Relaxed surfaces of Sr2CuVO3S (P4/nmm)

Miller indices refer to the conventional cell with roughly a = 3.9 Å, c = 15.6 Å. A slab's termination, or an adsorbate's site, needn't be the most stable one. Unless it was free, the lattice is the bulk crystal's, which may come from another functional.

A (001) slab (2 Cu, 6 O, 2 S, 4 Sr and 2 V atoms), relaxed in r2SCAN:
16
Lattice="3.9026 0 0 0 3.9026 0 0 0 28.6644" pbc="T T F"
O 2.927 2.927 7.721
Sr 0.976 0.976 7.957
V 2.927 2.927 9.64
O 2.927 0.976 9.869
O 0.976 2.927 9.869
Sr 0.976 0.976 11.485
S 2.927 2.927 12.93
Cu 2.927 0.976 14.332
Cu 0.976 2.927 14.332
S 0.976 0.976 15.735
Sr 2.927 2.927 17.179
O 2.927 0.976 18.796
O 0.976 2.927 18.796
V 0.976 0.976 19.024
Sr 2.927 2.927 20.708
O 0.976 0.976 20.943

A (001) slab with O added as an adsorbate (8 Cu, 25 O, 8 S, 16 Sr and 8 V atoms, net moment 1.6 μB), relaxed in r2SCAN with the first 36 atoms held:
65
Lattice="7.8052 0 0 0 7.8052 0 0 0 28.6644" pbc="T T F"
O 2.927 2.927 6.471
O 6.83 2.927 6.471
O 2.927 6.83 6.471
O 6.83 6.83 6.471
Sr 0.976 0.976 6.707
Sr 4.878 0.976 6.707
Sr 0.976 4.878 6.707
Sr 4.878 4.878 6.707
V 2.927 2.927 8.39
V 6.83 2.927 8.39
V 2.927 6.83 8.39
V 6.83 6.83 8.39
O 2.927 0.976 8.619
O 6.83 0.976 8.619
O 0.976 2.927 8.619
O 4.878 2.927 8.619
O 2.927 4.878 8.619
O 6.83 4.878 8.619
O 0.976 6.83 8.619
O 4.878 6.83 8.619
Sr 0.976 0.976 10.235
Sr 4.878 0.976 10.235
Sr 0.976 4.878 10.235
Sr 4.878 4.878 10.235
S 2.927 2.927 11.68
S 6.83 2.927 11.68
S 2.927 6.83 11.68
S 6.83 6.83 11.68
Cu 2.927 0.976 13.082
Cu 6.83 0.976 13.082
Cu 0.976 2.927 13.082
Cu 4.878 2.927 13.082
Cu 2.927 4.878 13.082
Cu 6.83 4.878 13.082
Cu 0.976 6.83 13.082
Cu 4.878 6.83 13.082
S 4.864 0.987 14.443
S 0.987 4.864 14.443
S 0.991 0.991 14.512
S 4.871 4.871 14.476
Sr 6.82 6.82 15.834
Sr 2.913 2.913 15.994
Sr 6.84 2.954 16.015
Sr 2.954 6.84 16.015
O 6.774 0.953 17.394
O 0.953 6.774 17.394
O 4.852 2.892 17.476
O 2.892 4.852 17.476
O 6.912 4.935 17.459
O 4.935 6.912 17.459
V 0.905 0.905 17.708
O 2.937 0.973 17.753
O 0.973 2.937 17.753
V 4.918 4.918 17.838
V 4.916 1.004 17.973
V 1.004 4.916 17.973
Sr 6.713 6.713 19.373
O 0.538 0.538 19.555
Sr 3.28 3.28 19.595
O 5.003 0.987 19.682
O 0.987 5.003 19.682
O 4.986 4.986 19.651
Sr 2.657 0.02 20.279
Sr 0.02 2.657 20.279
O 2.103 2.103 21.142

A (001) slab with O added as an adsorbate (8 Cu, 25 O, 8 S, 16 Sr and 8 V atoms, net moment 1.6 μB), relaxed in r2SCAN with the first 36 atoms held:
65
Lattice="7.8052 0 0 0 7.8052 0 0 0 28.6644" pbc="T T F"
O 2.927 2.927 6.471
O 6.83 2.927 6.471
O 2.927 6.83 6.471
O 6.83 6.83 6.471
Sr 0.976 0.976 6.707
Sr 4.878 0.976 6.707
Sr 0.976 4.878 6.707
Sr 4.878 4.878 6.707
V 2.927 2.927 8.39
V 6.83 2.927 8.39
V 2.927 6.83 8.39
V 6.83 6.83 8.39
O 2.927 0.976 8.619
O 6.83 0.976 8.619
O 0.976 2.927 8.619
O 4.878 2.927 8.619
O 2.927 4.878 8.619
O 6.83 4.878 8.619
O 0.976 6.83 8.619
O 4.878 6.83 8.619
Sr 0.976 0.976 10.235
Sr 4.878 0.976 10.235
Sr 0.976 4.878 10.235
Sr 4.878 4.878 10.235
S 2.927 2.927 11.68
S 6.83 2.927 11.68
S 2.927 6.83 11.68
S 6.83 6.83 11.68
Cu 2.927 0.976 13.082
Cu 6.83 0.976 13.082
Cu 0.976 2.927 13.082
Cu 4.878 2.927 13.082
Cu 2.927 4.878 13.082
Cu 6.83 4.878 13.082
Cu 0.976 6.83 13.082
Cu 4.878 6.83 13.082
S 4.876 0.998 14.443
S 4.876 4.856 14.443
S 0.98 0.996 14.487
S 0.98 4.858 14.487
Sr 3.005 6.83 15.901
Sr 6.752 6.83 15.872
Sr 2.977 2.927 16.08
Sr 6.789 2.927 16.061
O 0.968 6.83 17.281
O 3.035 0.908 17.523
O 6.722 0.916 17.477
O 0.977 2.927 17.537
O 3.035 4.946 17.523
O 6.722 4.938 17.477
O 4.882 6.83 17.565
V 0.977 0.945 17.76
O 4.873 2.927 17.76
V 0.977 4.908 17.76
V 4.886 0.991 17.958
V 4.886 4.863 17.958
Sr 6.819 6.83 19.403
O 0.94 0.665 19.537
O 0.94 5.189 19.537
Sr 2.948 6.83 19.507
O 4.945 0.685 19.742
O 4.945 5.169 19.742
Sr 0.881 2.927 20.424
Sr 4.629 2.927 20.631
O 2.698 2.927 21.549

A (001) slab with O2H added as an adsorbate (8 Cu, 1 H, 26 O, 8 S, 16 Sr and 8 V atoms, net moment 0.8 μB), relaxed in r2SCAN with the first 36 atoms held:
67
Lattice="7.8052 0 0 0 7.8052 0 0 0 28.6644" pbc="T T F"
O 2.927 2.927 6.471
O 6.83 2.927 6.471
O 2.927 6.83 6.471
O 6.83 6.83 6.471
Sr 0.976 0.976 6.707
Sr 4.878 0.976 6.707
Sr 0.976 4.878 6.707
Sr 4.878 4.878 6.707
V 2.927 2.927 8.39
V 6.83 2.927 8.39
V 2.927 6.83 8.39
V 6.83 6.83 8.39
O 2.927 0.976 8.619
O 6.83 0.976 8.619
O 0.976 2.927 8.619
O 4.878 2.927 8.619
O 2.927 4.878 8.619
O 6.83 4.878 8.619
O 0.976 6.83 8.619
O 4.878 6.83 8.619
Sr 0.976 0.976 10.235
Sr 4.878 0.976 10.235
Sr 0.976 4.878 10.235
Sr 4.878 4.878 10.235
S 2.927 2.927 11.68
S 6.83 2.927 11.68
S 2.927 6.83 11.68
S 6.83 6.83 11.68
Cu 2.927 0.976 13.082
Cu 6.83 0.976 13.082
Cu 0.976 2.927 13.082
Cu 4.878 2.927 13.082
Cu 2.927 4.878 13.082
Cu 6.83 4.878 13.082
Cu 0.976 6.83 13.082
Cu 4.878 6.83 13.082
S 0.962 0.969 14.519
S 4.891 0.972 14.481
S 0.966 4.882 14.456
S 4.886 4.881 14.451
Sr 2.943 2.998 15.907
Sr 2.935 6.752 15.915
Sr 6.805 2.968 15.967
Sr 6.819 6.791 16.002
O 2.972 0.97 17.295
O 0.984 2.98 17.442
O 4.857 3.013 17.549
O 4.849 6.745 17.549
V 1.017 0.991 17.601
O 6.802 0.983 17.568
O 6.813 4.876 17.605
O 0.994 6.785 17.563
O 2.921 4.88 17.659
V 4.849 0.974 17.764
V 0.946 4.856 17.936
V 4.898 4.874 17.944
O 4.642 0.998 19.549
O 1.297 1.148 19.533
Sr 2.955 2.956 19.488
Sr 2.887 6.907 19.459
Sr 6.93 2.62 19.678
O 0.939 4.776 19.725
O 4.843 4.934 19.753
Sr 6.76 6.739 19.751
H 0.838 0.546 20.869
O 6.809 0.755 21.257
O 0.283 0.089 21.585

A (001) slab (8 Cu, 24 O, 8 S, 16 Sr and 8 V atoms, net moment 0.1 μB), relaxed in r2SCAN with the first 36 atoms held:
64
Lattice="7.8052 0 0 0 7.8052 0 0 0 28.6644" pbc="T T F"
O 2.927 2.927 6.471
O 6.83 2.927 6.471
O 2.927 6.83 6.471
O 6.83 6.83 6.471
Sr 0.976 0.976 6.707
Sr 4.878 0.976 6.707
Sr 0.976 4.878 6.707
Sr 4.878 4.878 6.707
V 2.927 2.927 8.39
V 6.83 2.927 8.39
V 2.927 6.83 8.39
V 6.83 6.83 8.39
O 2.927 0.976 8.619
O 6.83 0.976 8.619
O 0.976 2.927 8.619
O 4.878 2.927 8.619
O 2.927 4.878 8.619
O 6.83 4.878 8.619
O 0.976 6.83 8.619
O 4.878 6.83 8.619
Sr 0.976 0.976 10.235
Sr 4.878 0.976 10.235
Sr 0.976 4.878 10.235
Sr 4.878 4.878 10.235
S 2.927 2.927 11.68
S 6.83 2.927 11.68
S 2.927 6.83 11.68
S 6.83 6.83 11.68
Cu 2.927 0.976 13.082
Cu 6.83 0.976 13.082
Cu 0.976 2.927 13.082
Cu 4.878 2.927 13.082
Cu 2.927 4.878 13.082
Cu 6.83 4.878 13.082
Cu 0.976 6.83 13.082
Cu 4.878 6.83 13.082
S 4.878 4.878 14.447
S 0.976 0.976 14.546
S 4.878 0.976 14.484
S 0.976 4.878 14.476
Sr 2.965 2.979 15.928
Sr 6.792 2.979 15.928
Sr 2.965 6.778 15.928
Sr 6.792 6.778 15.928
O 2.982 0.976 17.478
O 6.775 0.976 17.479
O 0.975 2.983 17.494
O 0.976 6.774 17.495
V 0.976 0.976 17.57
O 4.879 2.992 17.581
O 2.953 4.879 17.626
O 6.804 4.879 17.625
O 4.878 6.765 17.58
V 4.878 0.976 17.821
V 0.976 4.879 17.859
V 4.879 4.879 18.032
Sr 2.859 2.868 19.398
Sr 6.898 2.869 19.399
Sr 2.859 6.89 19.399
Sr 6.897 6.888 19.399
O 0.977 0.976 19.591
O 4.877 0.976 19.672
O 0.976 4.878 19.71
O 4.882 4.881 19.818
